Relaxed surfaces of K2ReF8 (Pnma)

Miller indices refer to the conventional cell with roughly a = 8.7 Å, b = 6.0 Å, c = 12.6 Å. A slab's termination, or an adsorbate's site, needn't be the most stable one. Unless it was free, the lattice is the bulk crystal's, which may come from another functional.

A (210) slab (128 F, 32 K and 16 Re atoms, net moment 16 μB), relaxed in r2SCAN+rVV10:
176
Lattice="12.3201 0 0 0 14.3435 0 0 0 30.9069" pbc="T T F"
F 4.602 2.713 7.84
F 1.558 9.885 7.84
F 2.993 1.559 9.081
F 3.167 8.73 9.081
F 5.298 0.852 9.196
F 0.862 8.024 9.196
F 11.489 4.194 9.305
F 6.991 11.366 9.305
F 6.465 2.865 9.386
F 4.662 4.477 9.355
F 10.311 6.204 9.395
F 12.016 10.036 9.386
F 1.498 11.649 9.355
F 8.169 13.376 9.395
Re 4.568 2.542 9.703
Re 1.592 9.714 9.703
K 2.547 6.105 9.914
K 3.613 13.277 9.914
K 0.74 2.259 10.141
K 5.42 9.431 10.141
F 9.209 4.221 10.154
F 9.271 11.393 10.154
F 3.002 3.392 10.557
F 3.158 10.564 10.557
K 8.442 1.67 10.696
K 6.874 5.232 10.685
K 10.038 8.842 10.696
K 11.606 12.404 10.685
Re 10.793 5.082 10.851
Re 7.687 12.253 10.851
F 4.127 1.31 11.169
F 0.375 4.746 11.22
F 11.608 6.781 11.216
F 4.813 7.073 11.229
F 2.033 8.481 11.169
F 5.785 11.918 11.22
F 6.872 13.953 11.216
F 1.347 14.244 11.229
F 5.298 3.287 11.331
F 0.862 10.459 11.331
F 10.865 3.195 11.414
F 7.615 10.367 11.414
F 9.276 6.153 11.52
F 9.204 13.325 11.52
F 3.135 6.089 12.532
F 3.025 13.26 12.532
F 1.387 1.79 12.634
F 4.774 8.961 12.634
F 11.903 0.207 12.825
F 6.897 1.707 12.82
F 8.075 3.7 12.812
F 10.915 5.107 12.801
F 5.407 5.375 12.827
F 6.577 7.379 12.825
F 11.583 8.879 12.82
F 10.405 10.872 12.812
F 7.565 12.278 12.801
F 0.753 12.547 12.827
Re 4.673 7.091 13.187
Re 1.487 14.263 13.187
K 3.566 3.404 13.281
K 2.594 10.576 13.281
K 0.742 6.836 13.417
K 5.418 14.008 13.417
F 9.18 1.702 13.543
F 9.3 8.873 13.543
F 3.054 0.807 13.935
F 3.106 7.978 13.935
K 11.556 2.823 14.031
K 6.924 9.994 14.031
K 8.777 6.262 14.191
K 9.703 13.434 14.191
Re 7.641 2.59 14.341
Re 10.839 9.761 14.341
F 1.406 4.547 14.616
F 4.754 11.718 14.616
F 0.786 0.789 14.726
F 5.749 2.31 14.744
F 6.924 4.312 14.719
F 4.186 5.978 14.691
F 5.374 7.96 14.726
F 0.411 9.482 14.744
F 11.556 11.484 14.719
F 1.974 13.15 14.691
F 7.556 0.725 14.908
F 9.201 3.599 14.94
F 10.925 7.896 14.908
F 9.279 10.77 14.94
F 3.041 3.573 15.967
F 1.396 6.447 15.999
F 3.119 10.745 15.967
F 4.764 13.619 15.999
F 10.346 1.194 16.216
F 0.764 2.859 16.188
F 11.909 4.862 16.163
F 6.946 6.383 16.181
F 8.134 8.366 16.216
F 5.396 10.031 16.188
F 6.571 12.033 16.163
F 11.534 13.555 16.181
F 7.566 2.625 16.291
F 10.914 9.797 16.291
Re 1.481 4.582 16.566
Re 4.679 11.754 16.566
K 2.617 0.909 16.716
K 3.543 8.081 16.716
K 5.396 4.349 16.875
K 0.764 11.521 16.875
F 9.214 6.365 16.972
F 9.266 13.537 16.972
F 3.02 5.47 17.364
F 3.14 12.642 17.364
K 6.902 0.336 17.49
K 11.578 7.508 17.49
K 9.726 3.767 17.626
K 8.754 10.939 17.626
Re 10.833 0.081 17.72
Re 7.647 7.252 17.72
F 11.567 1.796 18.079
F 4.755 2.065 18.106
F 1.915 3.471 18.095
F 0.737 5.465 18.087
F 5.743 6.965 18.082
F 6.913 8.968 18.079
F 1.405 9.237 18.106
F 4.245 10.643 18.095
F 5.423 12.636 18.087
F 0.417 14.137 18.082
F 7.547 5.382 18.273
F 10.934 12.554 18.273
F 9.295 1.083 18.375
F 9.185 8.255 18.375
F 3.116 1.018 19.387
F 3.044 8.19 19.387
F 4.705 3.976 19.493
F 1.455 11.148 19.493
F 11.458 3.885 19.576
F 7.022 11.057 19.576
F 10.973 0.099 19.678
F 5.448 0.39 19.691
F 6.535 2.426 19.687
F 10.287 5.862 19.737
F 7.507 7.271 19.678
F 0.712 7.562 19.691
F 11.945 9.598 19.687
F 8.193 13.034 19.737
Re 4.633 2.09 20.056
Re 1.527 9.262 20.056
K 0.714 1.94 20.222
K 2.282 5.502 20.211
K 5.446 9.111 20.222
K 3.878 12.674 20.211
F 9.162 3.779 20.349
F 9.318 10.951 20.349
F 3.049 2.951 20.753
K 6.9 4.913 20.766
F 3.111 10.122 20.753
K 11.58 12.085 20.766
K 8.707 1.066 20.993
K 9.773 8.238 20.993
Re 10.728 4.63 21.204
Re 7.752 11.801 21.204
F 4.151 0.967 21.512
F 0.305 4.307 21.521
F 2.009 8.139 21.512
F 5.856 11.479 21.521
F 10.822 2.695 21.552
F 5.329 2.978 21.602
F 7.658 9.866 21.552
F 0.831 10.15 21.602
F 11.458 6.32 21.711
F 7.022 13.492 21.711
F 9.153 5.613 21.826
F 9.327 12.785 21.826
F 10.762 4.459 23.067
F 7.718 11.63 23.067

A (012) slab (96 F, 24 K and 12 Re atoms, net moment 12 μB), relaxed in r2SCAN+rVV10:
132
Lattice="8.4792 0 0 0 16.9005 0 0 0 29.8993" pbc="T T F"
F 2.511 11.635 7.917
F 5.386 0.074 7.963
F 6.59 15.038 8.43
F 7.647 0.277 8.81
F 0.911 13.04 8.899
F 3.208 13.705 8.914
K 7.853 2.86 9.1
K 1.506 15.759 9.16
F 4.342 11.745 9.518
Re 6.039 16.42 9.635
F 2.494 10.184 9.727
Re 2.448 12.164 9.713
F 1.703 1.527 9.841
F 5.901 1.458 9.845
F 4.148 16.706 9.925
F 7.374 6.769 10.012
K 6.996 12.91 10.07
F 6.259 4.747 10.385
F 5.324 14.79 10.358
F 7.602 15.565 10.513
K 0.458 8.914 10.69
F 0.818 11.534 10.67
F 1.121 3.575 10.917
F 5.116 6.826 10.866
F 2.02 13.664 10.935
F 3.352 2.77 10.969
K 2.875 5.44 11.337
K 4.634 9.579 11.27
F 8.374 1.655 11.426
F 3.096 11.687 11.465
F 5.91 16.775 11.58
F 1.667 16.889 11.593
Re 1.791 1.927 11.72
Re 6.713 6.101 11.689
F 0.126 6.468 11.951
F 6.772 8.048 11.965
F 2.525 8.013 12.093
K 5.673 2.423 12.238
F 5.336 12.989 12.188
F 7.488 4.478 12.32
K 3.772 15.263 12.439
F 5.201 5.165 12.516
F 6.54 11.046 12.596
F 3.315 1.214 12.704
F 7.597 13.191 12.93
F 2.201 3.37 12.995
K 8.001 16.001 13.132
F 0.87 9.199 13.261
F 1.045 1.4 13.405
F 3.131 9.948 13.398
K 1.434 11.992 13.38
F 6.853 6.384 13.615
F 4.306 7.981 13.71
F 2.529 6.365 13.766
Re 6.054 12.471 13.869
Re 2.423 8.302 14.034
F 5.951 14.411 14.039
F 1.72 14.503 14.114
F 7.368 2.761 14.22
F 4.176 12.808 14.183
F 6.19 0.791 14.537
K 7.026 8.876 14.539
K 0.497 4.837 14.621
F 5.337 10.847 14.579
F 7.61 11.614 14.678
F 0.863 7.538 14.915
F 5.102 2.892 14.984
F 3.371 15.717 15.221
K 4.736 5.593 15.278
F 1.097 16.483 15.321
K 2.787 1.554 15.36
F 1.951 9.639 15.362
F 3.128 7.669 15.68
F 8.415 14.522 15.717
F 5.959 12.827 15.785
Re 6.663 2.128 15.865
F 1.712 12.919 15.861
Re 1.815 14.86 16.03
F 6.769 4.065 16.133
F 0.066 2.449 16.189
F 2.613 4.046 16.284
F 7.37 0.482 16.501
F 5.285 9.03 16.494
K 5.673 15.339 16.519
F 5.11 1.231 16.638
K 3.761 11.329 16.767
F 6.441 7.06 16.904
F 3.358 14.14 16.969
F 7.554 9.216 17.195
F 2.3 16.285 17.303
F 0.961 5.265 17.383
K 8.012 12.068 17.46
F 3.248 5.952 17.58
K 1.433 8.007 17.661
F 1.096 14.341 17.711
F 6.764 2.417 17.806
F 2.533 2.383 17.934
F 4.366 3.962 17.948
Re 2.474 4.329 18.211
Re 6.03 8.503 18.18
F 5.906 10.442 18.306
F 1.671 10.555 18.319
F 7.336 15.643 18.434
F 4.135 8.775 18.473
K 0.394 0.851 18.629
K 7.115 4.99 18.563
F 7.592 7.66 18.931
F 0.876 3.604 19.033
F 5.361 6.855 18.983
F 6.26 13.667 18.964
K 4.698 1.516 19.21
F 5.057 15.797 19.229
F 3.362 11.765 19.386
F 2.019 5.683 19.514
F 1.084 12.541 19.541
K 2.756 14.421 19.829
F 3.135 3.661 19.887
F 8.388 10.625 19.974
F 5.943 8.904 20.059
F 1.661 8.972 20.054
F 6.734 0.246 20.173
Re 6.687 15.167 20.186
Re 1.799 10.91 20.264
F 0.102 15.586 20.381
K 5.745 11.572 20.739
K 3.614 7.57 20.799
F 7.448 13.626 20.985
F 5.15 14.291 21
F 3.407 10.153 21.09
F 2.35 12.292 21.469
F 1.146 10.357 21.937
F 6.751 15.696 21.982

A (112) slab (96 F, 24 K and 12 Re atoms, net moment 8 μB), relaxed in r2SCAN+rVV10 with the first 52 atoms held:
132
Lattice="10.2643 0 0 -3.7446 15.5923 0 0 0 28.9579" pbc="T T F"
F 5.638 13.333 12.293
F 7.644 5.481 12.365
F 0.814 7.435 12.414
F -2.762 14.685 12.484
F 9.282 0.907 12.698
F 5.706 8.158 12.768
F -1.124 10.111 12.817
F 0.882 2.259 12.889
F 2.375 9.076 13.235
F 6.45 11.257 13.188
K 3.132 0.342 13.345
Re 0.427 9.097 13.37
Re -3.075 13.05 13.413
F -1.127 13.186 13.399
F 9.006 3.142 13.532
F 1.015 10.953 13.513
F 5.779 6.002 13.627
K 3.684 11.512 13.624
F -1.075 7.959 13.658
F 3.572 2.904 13.907
F 5.712 0.667 14.024
K 6.338 3.389 14.046
F 2.21 4.778 14.189
F 2.204 13.867 14.173
K -0.37 5.516 14.335
F 4.092 15.202 14.372
K 3.63 7.147 14.623
F 5.687 13.054 14.586
F 1.05 7.886 14.769
F -2.689 14.389 14.785
K 7.186 9.274 14.912
F -2.452 11.996 14.934
F -0.312 9.76 15.051
K 9.841 1.151 15.334
F 4.335 4.704 15.3
F 7.745 6.661 15.331
F 2.244 1.711 15.445
F 4.518 9.522 15.426
Re 2.59 15.205 15.545
Re 2.833 3.567 15.588
K 0.128 12.321 15.613
F 0.643 15.069 15.559
F 0.885 3.587 15.723
F 7.074 1.406 15.769
F 4.384 2.552 16.141
F 2.378 10.405 16.069
F 7.818 4.506 16.19
F 4.243 11.756 16.26
F 2.446 5.229 16.544
F 2.277 13.571 16.474
F 5.88 7.182 16.593
F 4.142 14.922 16.665
F 4.07 12.479 7.837
F 3.755 0.35 8.02
F 4.162 10.36 8.758
F 2.169 13.005 9.058
F 3.889 2.257 9.271
F 5.861 0.428 9.443
F -0.557 14.306 9.477
Re 3.692 12.005 9.604
F 5.646 12.026 9.626
K 6.416 3.187 9.667
Re 4.01 0.426 9.844
F 2.167 10.849 9.802
F 4.26 13.854 9.811
F 1.789 6.11 9.99
K -3.477 14.475 9.952
F 6.795 5.792 10.138
F 8.883 3.623 10.311
F 9.189 1.211 10.412
K -0.609 6.219 10.383
F 5.45 7.678 10.42
K 2.842 8.294 10.437
F 0.771 2.627 10.561
F 2.333 0.637 10.661
K 6.715 10.022 10.909
F 4.236 10.804 11.069
K 0.262 12.204 11.176
F 4.631 1.518 11.316
F 2.895 12.656 11.295
F 0.819 14.822 11.255
K 2.69 4.281 11.427
F 7.601 7.638 11.461
F 0.706 9.574 11.526
F -2.481 12.443 11.647
F 5.476 4.625 11.672
F 7.618 2.368 11.823
Re 9.583 2.552 11.77
Re 6.086 6.487 11.805
K 3.403 15.24 11.839
F 0.043 4.341 12.033
F 4.152 6.513 11.967
F 3.217 8.322 16.925
F -0.892 6.151 16.991
F 5.906 10.296 17.135
K 6.377 13.015 17.119
Re 7.438 6.177 17.153
Re 3.941 10.112 17.188
F 5.741 0.22 17.311
F 8.048 8.038 17.286
F 2.553 3.09 17.432
F 5.923 5.026 17.496
K 0.57 8.382 17.53
F -1.371 11.145 17.642
F 0.365 0.008 17.663
F -1.303 13.434 17.703
K 2.998 0.46 17.782
F 9.288 1.859 17.889
K 6.809 2.642 18.049
F 0.927 12.027 18.296
F 2.489 10.037 18.397
K 0.417 4.369 18.521
F 8.074 4.985 18.538
F 4.335 11.452 18.546
K 3.869 6.445 18.575
F 4.641 9.04 18.647
F 6.729 6.871 18.82
F 1.471 6.553 18.968
K 2.992 13.781 19.005
Re -0.75 12.237 19.114
F 5.52 14.402 19.147
F 1.093 1.814 19.156
F 7.878 0.637 19.332
K 7.108 9.476 19.291
Re 9.832 0.659 19.354
F -2.601 12.236 19.515
F 0.072 13.95 19.481
F -0.629 10.406 19.687
F -2.653 15.251 19.9
F 9.362 2.303 20.2
F -0.495 12.313 20.938
F 9.454 0.184 21.121

A (111) slab (96 F, 24 K and 12 Re atoms, net moment 12 μB), relaxed in r2SCAN+rVV10:
132
Lattice="10.2643 0 0 3.2599 13.2144 0 0 0 29.1152" pbc="T T F"
F 7.582 0.27 7.912
F 8.689 8.53 7.95
K 10.199 10.999 8.023
F 7.33 2.708 8.074
F 10.001 6.593 8.183
F 5.481 1.29 8.308
K 9.68 3.881 8.603
K 2.558 7.245 8.615
F 3.854 10.481 8.582
F 10.832 8.731 8.926
F 1.879 4.705 9.097
F 8.982 1.461 9.326
Re 7.044 1.347 9.401
F 4.031 3.758 9.518
Re 9.284 7.731 9.582
F 7.359 7.778 9.707
F 12.279 11.411 9.666
F 9.514 12.769 9.744
F 2.153 2.388 9.763
F 8.702 5.894 9.987
F 4.14 12.463 10.01
F 4.076 8.765 10.144
F 8.988 9.601 10.08
K 3.507 0.018 10.154
K 6.086 5.296 10.317
F 5.548 10.662 10.328
F 7.501 3.005 10.376
F 10.85 6.948 10.422
Re 3.62 10.654 10.456
F 5.571 1.729 10.566
F 3.368 5.796 10.553
Re 2.602 3.989 10.754
F 10.91 3.86 10.903
F 7.691 0.726 11.142
F 12.399 9.604 11.084
F 8.955 7.75 11.469
K 10.317 1.194 11.635
F 4.202 3.955 11.844
K 10.408 11.282 11.898
F 13.122 11.787 11.87
F 2.33 2.621 12.055
K 6.824 9.174 12.11
F 4.263 9.972 12.183
F 2.08 5 12.342
F 7.72 11.687 12.334
F 5.479 6.74 12.496
K 2.93 7.552 12.502
F 4.213 0.85 12.58
F 6.881 4.895 12.788
K 9.639 5.463 12.75
F 5.596 12.725 12.754
K 6.396 2.264 12.984
F 10.94 8.832 13.04
F 8.983 2.85 13.489
F 7.601 7.059 13.562
F 9.109 12.831 13.816
Re 7.162 12.718 13.895
F 0.844 1.898 14.069
F 9.085 9.694 14.108
F 6.413 10.938 14.143
F 9.203 0.578 14.243
Re 6.131 6.025 14.195
F 4.181 6.039 14.325
F 11.093 7.055 14.521
F 11.214 10.741 14.497
K 3.641 11.378 14.488
K 2.879 3.564 14.627
F 5.57 4.202 14.618
F 5.691 7.887 14.594
F 2.339 8.904 14.79
F 4.321 1.15 14.873
Re 10.653 8.918 14.921
F 10.371 4.004 14.972
F 7.699 5.248 15.007
F 5.675 13.044 15.046
Re 9.622 2.224 15.221
F 7.675 2.112 15.299
F 9.183 7.884 15.553
F 7.801 12.093 15.626
F 5.844 6.111 16.075
K 10.388 12.678 16.132
F 9.903 10.047 16.327
F 0.924 2.217 16.361
K 7.145 9.479 16.365
F 9.311 0.878 16.535
K 3.59 7.39 16.613
F 11.305 8.202 16.62
F 9.064 3.255 16.781
F 4.44 9.942 16.773
F 2.256 4.97 16.932
K 9.96 5.768 17.005
F 4.19 12.322 17.06
F 3.662 3.155 17.245
K 6.376 3.66 17.217
F 12.582 10.987 17.271
K 3.208 0.534 17.48
F 7.829 7.193 17.646
F 5.833 1.002 17.973
F 4.385 5.339 18.032
F 5.874 11.082 18.212
Re 3.917 10.953 18.361
F 7.954 -0.001 18.549
F 3.151 9.146 18.562
Re 2.9 4.289 18.659
F 5.934 7.994 18.693
F 9.283 11.937 18.739
F 11.236 4.28 18.787
K 10.698 9.647 18.798
K 10.017 1.71 18.961
F 7.796 5.341 19.035
F 2.443 6.177 18.971
F 2.38 2.479 19.105
F 8.082 9.048 19.128
F 7.27 2.173 19.371
F 4.505 3.532 19.449
F 9.425 7.164 19.408
F 4.367 12.554 19.352
Re 7.5 7.211 19.533
F 12.753 11.184 19.597
Re 6.48 0.381 19.714
F 4.542 0.267 19.789
F 4.64 10.238 20.018
F 5.952 6.212 20.189
F 2.666 4.462 20.533
K 3.962 7.697 20.5
K 7.104 11.061 20.512
F 8.043 0.438 20.807
F 6.783 8.349 20.932
F 9.454 12.235 21.041
K 6.585 3.943 21.092
F 5.942 1.458 21.203
F 8.095 6.412 21.165

A (102) slab (96 F, 24 K and 12 Re atoms, net moment 12 μB), relaxed in r2SCAN+rVV10:
132
Lattice="5.7845 0 0 0 20.9612 0 0 0 30.2759" pbc="T T F"
K 1.446 18.522 7.996
K 4.338 0.765 8.326
F 4.338 19.047 8.323
F 1.446 0.86 8.721
F 0.254 2.92 8.724
F 2.639 2.92 8.724
F 1.446 9.03 8.71
F 3.043 7.352 8.817
F 5.634 7.352 8.817
K 4.338 9.723 8.88
F 1.446 5.715 9.157
F 3.167 14.271 9.3
F 5.51 14.271 9.3
F 3.167 17.199 9.337
F 5.51 17.199 9.337
K 4.338 5.059 9.458
F 3.165 11.963 9.483
F 5.512 11.963 9.483
Re 1.446 7.494 9.879
F 0.138 19.491 9.968
F 2.754 19.491 9.968
Re 1.446 2.263 10.102
Re 4.338 18.428 10.246
F 3.018 1.21 10.409
F 5.659 1.21 10.409
Re 4.338 13.232 10.388
F 0.259 8.777 10.749
F 2.633 8.777 10.749
F 0.265 3.545 10.957
F 2.628 3.545 10.957
K 1.446 15.536 10.952
F 0.258 6.493 11.068
F 2.635 6.493 11.068
F 4.338 14.991 11.259
K 1.446 11.096 11.406
F 4.338 11.596 11.532
F 0.13 13.305 11.488
F 2.762 13.305 11.488
F 3.151 17.713 11.594
F 5.526 17.713 11.594
F 4.338 19.77 11.629
F 1.446 1.766 11.991
K 1.446 19.832 12.432
K 4.338 1.968 12.543
K 4.338 7.923 12.733
K 1.446 5 12.957
F 4.338 5.224 13.541
F 1.446 7.874 13.45
F 0.273 9.972 13.56
F 2.619 9.972 13.56
K 4.338 16.581 13.722
F 1.446 16 13.758
F 3.046 14.338 13.986
F 5.63 14.338 13.986
F 3.154 0.211 14.067
F 5.522 0.211 14.067
K 4.338 12.017 14.263
F 1.446 12.7 14.293
F 3.157 3.326 14.427
F 5.52 3.326 14.427
F 3.159 18.875 14.432
F 5.518 18.875 14.432
Re 1.446 9.173 14.889
Re 1.446 14.493 15.006
F 3.054 8.169 15.086
F 5.623 8.169 15.086
F 0.162 5.551 15.189
F 2.73 5.551 15.189
Re 4.338 20.188 15.27
Re 4.338 4.547 15.387
F 0.264 10.394 15.849
F 2.628 10.394 15.849
F 0.267 15.806 15.844
F 2.625 15.806 15.844
F 4.338 1.02 15.983
K 1.446 1.703 16.012
F 0.262 13.509 16.209
F 2.63 13.509 16.209
F 0.154 20.343 16.29
F 2.738 20.343 16.29
F 4.338 18.681 16.518
K 1.446 18.1 16.554
F 3.165 3.748 16.716
F 5.512 3.748 16.716
F 1.446 8.496 16.735
F 4.338 5.846 16.826
K 4.338 8.72 17.319
K 1.446 5.797 17.543
K 1.446 11.752 17.733
K 4.338 14.849 17.844
F 4.338 11.954 18.285
F 1.446 14.911 18.647
F 1.446 2.124 18.743
F 0.258 16.968 18.682
F 2.634 16.968 18.682
F 3.022 0.415 18.788
F 5.654 0.415 18.788
K 4.338 2.624 18.87
F 1.446 19.69 19.016
F 3.15 7.227 19.208
F 5.527 7.227 19.208
F 3.157 10.175 19.318
F 5.52 10.175 19.318
K 4.338 19.145 19.324
F 3.151 4.943 19.527
F 5.525 4.943 19.527
Re 1.446 0.488 19.888
F 0.126 12.51 19.867
F 2.767 12.51 19.867
Re 1.446 16.253 20.03
Re 4.338 11.457 20.173
F 3.031 15.19 20.308
F 5.646 15.19 20.308
Re 4.338 6.226 20.396
F 0.273 1.756 20.792
F 2.619 1.756 20.792
K 1.446 8.661 20.818
F 0.275 17.482 20.938
F 2.617 17.482 20.938
F 0.274 20.411 20.976
F 2.618 20.411 20.976
F 4.338 8.005 21.119
K 1.446 3.997 21.396
F 0.15 6.368 21.459
F 2.742 6.368 21.459
F 4.338 4.689 21.566
F 3.146 10.8 21.552
F 5.531 10.8 21.552
F 4.338 12.86 21.555
K 1.446 12.954 21.95
F 1.446 15.634 21.953
K 4.338 16.159 22.28

A (110) slab (96 F, 24 K and 12 Re atoms, net moment 12 μB), relaxed in r2SCAN+rVV10:
132
Lattice="10.2643 0 0 0 12.3201 0 0 0 31.3814" pbc="T T F"
F 8.822 1.186 6.807
F 8.823 3.233 7.7
F 9.194 11.945 8.381
F 0.592 1.742 8.511
Re 9.017 1.55 8.598
F 7.153 1.378 8.853
F 7.793 6.978 8.9
K 9.857 5.364 9.044
F 1.993 4.586 9.283
K 0.2 9.937 9.642
F 5.914 8.105 9.68
F 7.993 9.253 9.768
F 8.898 2.97 9.933
F 4.134 5.383 10.029
F 3.519 3.067 10.167
K 6.164 3.743 10.163
F 9.24 0.79 10.292
F 4.165 10.882 10.433
K 6.563 11.414 10.457
F 9.42 7.589 10.567
Re 7.451 7.626 10.676
F 2.227 6.472 10.798
F 7.919 5.723 10.861
Re 2.732 4.605 11.053
K 3.196 0.634 11.304
F 0.768 4.628 11.274
F 0.964 11.629 11.414
F 5.679 1.474 11.62
F 5.983 6.772 11.557
K 3.917 8.715 11.654
F 6.669 9.094 11.708
F 2.237 3.035 12.122
F 4.358 4.246 12.07
F 1.211 9.31 12.078
F 9.363 10.413 12.075
F 7.794 0.771 12.448
K 9.824 2.541 12.518
F 8.092 7.461 12.515
F 7.1 3.073 12.558
F 2.471 5.332 12.806
K 0.388 6.886 12.93
F 2.569 10.907 13.073
Re 0.646 10.841 13.154
F 5.921 11.941 13.177
F 1.058 0.405 13.458
Re 6.345 1.505 13.453
F 4.401 1.436 13.584
K 6.653 5.444 13.728
F 4.494 6.958 13.714
F 10.157 9.278 14.037
F 9.217 4.735 14.085
F 9.404 11.572 14.07
K 7.406 9.749 14.207
F 2.606 8.111 14.395
F 4.74 9.231 14.432
F 7.934 1.905 14.481
F 5.803 3.053 14.514
K 3.096 3.591 14.736
F 0.338 3.095 15.014
F 1.069 5.378 14.993
F 1.246 10.901 15.009
F 6.051 0.77 15.186
K 3.871 11.597 15.261
F 6.118 7.591 15.364
Re 4.164 7.673 15.448
F 4.569 5.776 15.714
F 9.44 6.544 15.667
Re 9.845 4.647 15.933
F 7.891 4.729 16.018
K 10.138 0.723 16.121
F 7.958 11.55 16.196
F 2.499 1.419 16.373
F 2.676 6.942 16.388
F 3.407 9.225 16.367
K 0.648 8.729 16.645
F 9.269 3.089 16.949
F 8.205 9.267 16.868
F 6.075 10.415 16.9
F 1.139 4.209 16.987
K 6.603 2.572 17.174
F 4.605 0.748 17.312
F 3.852 3.042 17.344
F 4.792 7.586 17.296
F 9.515 5.362 17.668
K 7.356 6.876 17.653
F 9.608 10.885 17.797
Re 7.664 10.815 17.928
F 2.686 11.915 17.923
F 8.088 0.379 18.204
Re 3.098 1.479 18.227
F 1.175 1.413 18.309
K 3.356 5.434 18.452
F 1.274 6.988 18.575
F 6.909 9.247 18.823
F 5.917 4.859 18.866
K 4.185 9.78 18.863
F 6.215 11.549 18.933
F 4.646 1.907 19.306
F 2.534 3.01 19.303
F 9.651 8.074 19.311
F 1.507 9.285 19.259
F 7.34 3.226 19.673
K 10.092 3.605 19.727
F 8.026 5.548 19.824
F 8.33 10.846 19.762
F 2.781 0.691 19.967
F 2.977 7.692 20.108
K 0.549 11.687 20.077
Re 1.012 7.715 20.328
F 6.089 6.597 20.52
F 1.518 5.848 20.583
Re 6.558 4.694 20.706
F 4.589 4.731 20.814
K 7.446 0.906 20.924
F 9.844 1.438 20.949
F 4.768 11.53 21.089
K 7.845 8.577 21.219
F 0.225 9.253 21.214
F 9.875 6.937 21.353
F 5.111 9.35 21.449
F 6.016 3.067 21.614
K 3.544 2.383 21.739
F 8.095 4.215 21.701
F 1.751 7.734 22.098
K 4.152 6.956 22.337
F 6.216 5.343 22.481
F 6.856 10.943 22.528
Re 4.992 10.771 22.783
F 3.153 10.579 22.87
F 4.815 0.375 23
F 5.186 9.087 23.681
F 5.187 11.134 24.574

A (100) slab (64 F, 16 K and 8 Re atoms, net moment 8 μB), relaxed in r2SCAN+rVV10:
88
Lattice="5.7845 0 0 0 12.3201 0 0 0 32.6802" pbc="T T F"
F 1.446 4.367 7.83
K 1.446 8.447 8.596
F 3.164 10.681 8.692
F 5.513 10.681 8.692
F 2.973 5.662 8.977
F 5.703 5.662 8.977
K 1.446 0.797 9.31
F 0.26 3.204 9.494
F 2.632 3.204 9.494
F 4.338 0.235 9.699
Re 1.446 4.735 9.676
Re 4.338 10.684 10.239
F 3.17 9.113 10.415
F 5.507 9.113 10.415
F 1.446 6.575 10.459
K 4.338 6.725 10.93
F 0.174 11.435 10.919
F 2.719 11.435 10.919
F 0.253 4.694 11.239
F 2.639 4.694 11.239
K 4.338 2.549 11.493
F 1.446 1.904 11.945
F 4.338 10.32 12.137
K 1.446 9.74 12.611
F 3.052 0.734 13.123
F 5.625 0.734 13.123
F 3.16 7.63 13.069
F 5.517 7.63 13.069
K 1.446 5.444 13.535
F 0.269 3.025 13.719
F 2.623 3.025 13.719
Re 1.446 1.478 13.835
F 4.338 5.811 14.111
F 1.446 11.908 14.349
Re 4.338 7.705 14.621
F 3.162 9.259 14.731
F 5.515 9.259 14.731
K 4.338 11.618 14.939
F 0.166 6.971 15.319
F 2.727 6.971 15.319
F 0.272 1.404 15.396
F 2.62 1.404 15.396
K 4.338 3.555 15.788
F 1.446 4.185 16.174
F 4.338 8.135 16.506
K 1.446 8.765 16.892
F 3.164 10.916 17.285
F 5.513 10.916 17.285
F 3.058 5.349 17.361
F 5.619 5.349 17.361
K 1.446 0.702 17.741
F 0.269 3.061 17.949
F 2.623 3.061 17.949
Re 1.446 4.616 18.06
F 4.338 0.412 18.332
F 1.446 6.509 18.57
Re 4.338 10.842 18.845
F 3.161 9.295 18.962
F 5.516 9.295 18.962
K 4.338 6.876 19.145
F 0.267 4.69 19.611
F 2.625 4.69 19.611
F 0.16 11.586 19.557
F 2.733 11.586 19.557
K 4.338 2.581 20.069
F 1.446 2 20.544
F 4.338 10.416 20.735
K 1.446 9.771 21.187
F 3.145 7.626 21.441
F 5.531 7.626 21.441
F 3.066 0.885 21.761
F 5.611 0.885 21.761
K 1.446 5.595 21.75
F 4.338 5.745 22.221
F 0.278 3.207 22.265
F 2.614 3.207 22.265
Re 1.446 1.636 22.441
Re 4.338 7.585 23.004
F 1.446 12.086 22.982
F 3.152 9.116 23.187
F 5.524 9.116 23.187
K 4.338 11.523 23.371
F 0.081 6.658 23.703
F 2.811 6.658 23.703
F 0.272 1.639 23.988
F 2.62 1.639 23.988
K 4.338 3.873 24.084
F 4.338 7.953 24.85
